Relaxed surfaces of Sc8C2N3 (C2/m)

Miller indices refer to the conventional cell with roughly a = 10.8 Å, b = 6.5 Å, c = 5.6 Å, beta = 91.4°. A slab's termination, or an adsorbate's site, needn't be the most stable one. Unless it was free, the lattice is the bulk crystal's, which may come from another functional.

A (100) slab (4 C, 6 N and 16 Sc atoms, net moment 9.8 μB), relaxed in r2SCAN:
26
Lattice="5.5011 0 0 0 6.5841 0 0 0 24.9917" pbc="T T F"
Sc 3.583 0 8.637
Sc 0.916 1.667 8.564
Sc 0.916 4.917 8.564
Sc 3.628 3.292 8.659
C 5.495 0 9.602
N 5.496 3.292 9.615
N 2.709 1.671 9.798
N 2.709 4.913 9.798
Sc 1.764 0 11.081
Sc 1.74 3.292 11.07
Sc 4.601 1.645 11.153
Sc 4.601 4.939 11.153
C 5.485 0 12.497
C 5.484 3.292 12.494
Sc 0.867 1.647 13.838
Sc 0.867 4.937 13.838
Sc 3.728 0 13.922
Sc 3.704 3.292 13.911
N 2.76 1.621 15.194
N 2.76 4.963 15.194
N 5.474 0 15.377
C 5.475 3.292 15.39
Sc 1.841 0 16.333
Sc 4.552 1.625 16.428
Sc 1.885 3.292 16.355
Sc 4.552 4.959 16.428

A (310) slab (8 C, 12 N and 32 Sc atoms, net moment 6.4 μB), relaxed in r2SCAN:
52
Lattice="5.5011 0 0 0.0325 11.2225 0 0 0 28.2219" pbc="T T F"
Sc 1.05 0.769 7.636
Sc 3.624 10.673 8.454
N 2.625 1.418 8.736
Sc 1.878 3.531 8.966
Sc 0.903 9.185 9.04
N 5.513 11.192 9.232
Sc 4.528 2.013 9.909
Sc 3.588 7.682 9.91
C 0.107 3.926 10.005
N 2.739 9.69 10.11
Sc 1.724 0.552 10.58
Sc 0.938 6.086 10.668
C 0.024 8.115 10.688
Sc 4.622 10.349 11.363
Sc 3.78 4.776 11.502
N 2.771 6.779 11.716
C 5.465 1.304 11.887
Sc 0.957 3.336 12.048
Sc 1.777 8.845 12.028
N 0.059 5.343 12.513
Sc 4.66 7.467 12.922
Sc 3.651 1.903 13.025
N 2.807 3.958 13.319
C 5.508 9.533 13.276
Sc 1.82 5.989 13.624
Sc 0.911 0.312 13.69
Sc 4.655 4.751 14.532
Sc 3.778 10.295 14.598
N 2.759 1.105 14.903
C 0.09 6.752 14.946
Sc 1.915 3.16 15.197
Sc 0.938 8.818 15.3
N 0.039 10.942 15.709
Sc 4.609 1.726 16.174
Sc 3.822 7.439 16.194
C 0.101 3.758 16.335
N 2.827 9.506 16.506
Sc 1.787 0.286 16.72
Sc 0.976 5.936 16.858
C 0.074 8.17 17.534
Sc 3.842 4.51 17.642
Sc 4.661 10.198 17.554
N 2.86 6.595 18.112
C 5.459 1.137 18.217
Sc 1.038 3.049 18.313
Sc 2.011 8.602 18.312
N 0.086 5.093 18.99
Sc 4.696 7.1 19.182
Sc 3.688 1.532 19.256
N 2.941 3.644 19.486
Sc 1.975 5.612 19.768
Sc 4.516 4.294 20.586
